Relaxed structures from a DFT study of an adlayer of atomic C on Si/Ti-terminated Ti5Si3(0001)

They can include metastable forms and reference structures, such as a clean host or a free molecule. Learned potentials proposed many of the starting structures, and made any amorphous part.

A slab (C21Si36Ti54, net moment 1.1 μB), relaxed in rev-vdW-DF2 with the first 48 atoms held:
111
Lattice="12.894 0 0 -6.447 11.1665 0 0 0 22.5" pbc="T T F"
Si 6.447 0.807 6
Si 2.525 1.458 6
Si 10.369 1.458 6
Ti 0 1.858 6
Ti 4.838 2.793 6
Ti 8.056 2.793 6
Si 0 4.529 6
Si 3.922 5.18 6
Si 8.972 5.18 6
Ti 6.447 5.58 6
Ti -1.609 6.515 6
Ti 1.609 6.515 6
Si 6.447 8.251 6
Si -2.525 8.902 6
Si 2.525 8.902 6
Ti 0 9.303 6
Ti -4.838 10.237 6
Ti 4.838 10.237 6
Ti 4.298 0 7.276
Ti 8.596 0 7.276
Ti -2.149 3.722 7.276
Ti 2.149 3.722 7.276
Ti -4.298 7.444 7.276
Ti 4.298 7.444 7.276
Ti 1.609 0.929 8.552
Ti 11.285 0.929 8.552
Ti 6.447 1.864 8.552
Si 3.922 2.264 8.552
Si 8.972 2.264 8.552
Si 0 2.915 8.552
Ti 4.838 4.651 8.552
Ti 8.056 4.651 8.552
Ti 0 5.586 8.552
Si -2.525 5.987 8.552
Si 2.525 5.987 8.552
Si 6.447 6.637 8.552
Ti -1.609 8.373 8.552
Ti 1.609 8.373 8.552
Ti 6.447 9.308 8.552
Si -3.922 9.709 8.552
Si 3.922 9.709 8.552
Si 0 10.36 8.552
Ti 4.298 0 9.829
Ti 8.596 0 9.829
Ti -2.149 3.722 9.829
Ti 2.149 3.722 9.829
Ti -4.298 7.444 9.829
Ti 4.298 7.444 9.829
Si 10.331 1.472 11.018
Ti 4.969 2.817 11.044
Ti -1.617 6.541 11.044
Ti 4.877 10.281 10.99
Si 6.473 0.699 11.136
Si 2.58 1.5 11.106
Ti 8.08 2.765 11.095
Si 0.026 4.497 11.108
Si 3.89 5.249 11.115
Ti 6.506 5.557 11.135
Si 6.446 8.166 11.116
Si 2.539 8.926 11.072
Si -2.602 8.962 11.139
Ti -0.022 9.271 11.108
Ti -4.861 10.26 11.137
Ti -0.015 1.831 11.178
Si 9.066 5.206 11.174
Ti 1.56 6.537 11.34
C -0.011 0.028 12.216
C 6.65 3.715 12.285
C -0.197 7.504 12.37
Ti 10.781 3.623 12.495
Ti 8.561 7.429 12.534
Ti 8.711 0.014 12.602
Ti 4.298 0.102 12.615
Ti 4.215 7.528 12.628
C 9.417 2.063 12.726
Ti 2.308 3.676 12.716
C -3.459 9.507 12.829
C 3.291 5.55 12.926
C -2.707 5.734 12.854
C 6.327 7.303 12.927
C 4.144 9.848 12.86
C 0.117 10.757 12.879
C 4.29 2.591 12.972
Ti 11.164 0.876 13.442
Ti 6.184 9.508 13.421
Ti 6.331 1.841 13.485
C -0.408 2.614 13.492
Ti 5.161 4.546 13.459
Ti -0.465 5.764 13.516
Ti 8.111 4.34 13.649
Ti 0.97 8.631 13.649
Ti 1.141 0.88 13.707
Ti -1.879 8.137 13.66
Si 2.309 6.252 14.297
C 2.814 7.935 14.518
Si -4.242 9.354 14.544
Si 3.431 9.623 14.537
Si 8.805 1.87 14.586
Si 3.774 1.987 14.62
Si 7.072 6.682 14.567
Si -0.638 10.443 14.611
C 9.5 0.208 14.736
C 2.106 2.399 14.834
Si 0.67 3.4 14.78
C 6.603 4.957 14.793
C 0.979 5.152 14.751
Si -2.987 5.993 14.768
C -4.128 7.53 14.762
C -5.643 10.419 14.827
C 5.031 0.807 14.885
C -0.518 8.717 14.97

A slab (C23Si36Ti54, net moment 1 μB), relaxed in rev-vdW-DF2 with the first 48 atoms held:
113
Lattice="12.894 0 0 -6.447 11.1665 0 0 0 22.5" pbc="T T F"
Si 6.447 0.807 6
Si 2.525 1.458 6
Si 10.369 1.458 6
Ti 0 1.858 6
Ti 4.838 2.793 6
Ti 8.056 2.793 6
Si 0 4.529 6
Si 3.922 5.18 6
Si 8.972 5.18 6
Ti 6.447 5.58 6
Ti -1.609 6.515 6
Ti 1.609 6.515 6
Si 6.447 8.251 6
Si -2.525 8.902 6
Si 2.525 8.902 6
Ti 0 9.303 6
Ti -4.838 10.237 6
Ti 4.838 10.237 6
Ti 4.298 0 7.276
Ti 8.596 0 7.276
Ti -2.149 3.722 7.276
Ti 2.149 3.722 7.276
Ti -4.298 7.444 7.276
Ti 4.298 7.444 7.276
Ti 1.609 0.929 8.552
Ti 11.285 0.929 8.552
Ti 6.447 1.864 8.552
Si 3.922 2.264 8.552
Si 8.972 2.264 8.552
Si 0 2.915 8.552
Ti 4.838 4.651 8.552
Ti 8.056 4.651 8.552
Ti 0 5.586 8.552
Si -2.525 5.987 8.552
Si 2.525 5.987 8.552
Si 6.447 6.637 8.552
Ti -1.609 8.373 8.552
Ti 1.609 8.373 8.552
Ti 6.447 9.308 8.552
Si -3.922 9.709 8.552
Si 3.922 9.709 8.552
Si 0 10.36 8.552
Ti 4.298 0 9.829
Ti 8.596 0 9.829
Ti -2.149 3.722 9.829
Ti 2.149 3.722 9.829
Ti -4.298 7.444 9.829
Ti 4.298 7.444 9.829
Si 10.352 1.514 11.04
Ti 4.932 2.777 10.974
Si 0.037 4.564 11.024
Si 6.439 8.146 11.045
Si 6.487 0.681 11.109
Si 2.595 1.492 11.139
Ti 8.022 2.767 11.136
Si 3.844 5.237 11.102
Si 9.004 5.183 11.108
Ti 6.448 5.537 11.149
Ti -1.62 6.596 11.094
Si -2.611 8.983 11.112
Si 2.595 8.977 11.093
Ti -0.011 9.297 11.095
Ti -4.89 10.227 11.069
Ti 4.918 10.316 11.107
Ti 1.607 6.598 11.248
Ti -0.001 1.863 11.31
C 6.447 3.686 12.187
C 0.106 0.009 12.305
C -0.016 7.562 12.313
Ti 4.378 0.088 12.586
Ti 8.564 7.368 12.592
Ti 4.173 7.463 12.627
Ti 8.802 0.121 12.729
C -0.128 3.612 12.681
Ti 2.056 3.707 12.652
C 4.148 2.378 12.78
Ti 10.669 3.708 12.766
C 6.318 7.159 12.817
C 3.184 5.54 12.897
C 4.172 9.756 12.936
C 0.22 10.795 12.918
C -2.317 6.217 13.131
C 8.598 2.211 13.178
C -3.479 9.596 13.18
Ti 6.225 9.239 13.321
Ti 6.395 1.821 13.443
Ti 4.927 4.378 13.431
Ti -0.239 5.72 13.366
Ti -1.699 8.257 13.499
Ti 1.658 0.34 13.64
Ti 7.834 4.171 13.661
Ti 1.075 8.672 13.662
Ti 11.738 0.375 14.073
Si 2.325 6.163 14.425
Si 3.657 2.075 14.534
C 1.855 2.248 14.469
C -1.261 2.332 14.543
Si 6.802 6.52 14.546
Si 0.347 3.266 14.592
C 2.851 7.886 14.55
Si 3.409 9.638 14.608
Si -0.622 10.486 14.634
Si 9.765 2.219 14.749
Si -3.21 5.891 14.718
C 9.654 0.309 14.808
C 4.932 0.823 14.766
C 9.557 4.119 14.841
C 6.28 4.825 14.784
C 0.984 5.038 14.811
Si -4.453 9.123 14.77
C -5.894 10.284 14.865
C 8.456 7.285 14.967
C -0.45 8.745 14.952

A slab (Si36Ti54, net moment 2 μB), relaxed in rev-vdW-DF2 with the first 48 atoms held:
90
Lattice="12.894 0 0 -6.447 11.1665 0 0 0 22.5" pbc="T T F"
Si 6.447 0.807 6
Si 2.525 1.458 6
Si 10.369 1.458 6
Ti 0 1.858 6
Ti 4.838 2.793 6
Ti 8.056 2.793 6
Si 0 4.529 6
Si 3.922 5.18 6
Si 8.972 5.18 6
Ti 6.447 5.58 6
Ti -1.609 6.515 6
Ti 1.609 6.515 6
Si 6.447 8.251 6
Si -2.525 8.902 6
Si 2.525 8.902 6
Ti 0 9.303 6
Ti -4.838 10.237 6
Ti 4.838 10.237 6
Ti 4.298 0 7.276
Ti 8.596 0 7.276
Ti -2.149 3.722 7.276
Ti 2.149 3.722 7.276
Ti -4.298 7.444 7.276
Ti 4.298 7.444 7.276
Ti 1.609 0.929 8.552
Ti 11.285 0.929 8.552
Ti 6.447 1.864 8.552
Si 3.922 2.264 8.552
Si 8.972 2.264 8.552
Si 0 2.915 8.552
Ti 4.838 4.651 8.552
Ti 8.056 4.651 8.552
Ti 0 5.586 8.552
Si -2.525 5.987 8.552
Si 2.525 5.987 8.552
Si 6.447 6.637 8.552
Ti -1.609 8.373 8.552
Ti 1.609 8.373 8.552
Ti 6.447 9.308 8.552
Si -3.922 9.709 8.552
Si 3.922 9.709 8.552
Si 0 10.36 8.552
Ti 4.298 0 9.829
Ti 8.596 0 9.829
Ti -2.149 3.722 9.829
Ti 2.149 3.722 9.829
Ti -4.298 7.444 9.829
Ti 4.298 7.444 9.829
Si 6.447 0.773 11.093
Si 2.555 1.475 11.092
Si 10.339 1.475 11.092
Ti 0 1.827 11.08
Ti 4.865 2.809 11.083
Ti 8.028 2.809 11.082
Si 0 4.495 11.094
Si 3.892 5.197 11.093
Si 9.001 5.197 11.093
Ti 6.447 5.548 11.083
Ti -1.582 6.531 11.082
Ti 1.581 6.531 11.081
Si 6.447 8.217 11.092
Si -2.555 8.92 11.094
Si 2.554 8.919 11.094
Ti 0 9.271 11.082
Ti -4.865 10.253 11.079
Ti 4.865 10.253 11.08
Ti 4.299 0.002 12.539
Ti 8.595 0 12.539
Ti -2.15 3.723 12.539
Ti 2.15 3.721 12.539
Ti 4.3 7.444 12.539
Ti 8.595 7.442 12.539
Ti 1.626 0.938 13.467
Ti 11.269 0.938 13.467
Ti 6.448 1.844 13.472
Ti 4.821 4.661 13.471
Ti 8.074 4.66 13.472
Ti 0 5.567 13.472
Ti -1.624 8.382 13.471
Ti 1.625 8.383 13.472
Ti 6.448 9.289 13.467
Si 3.958 2.285 13.675
Si 8.938 2.284 13.672
Si 0 2.875 13.671
Si -2.49 6.007 13.674
Si 2.49 6.006 13.67
Si 6.447 6.596 13.675
Si -3.955 9.728 13.669
Si 3.957 9.729 13.671
Si 0 10.319 13.674
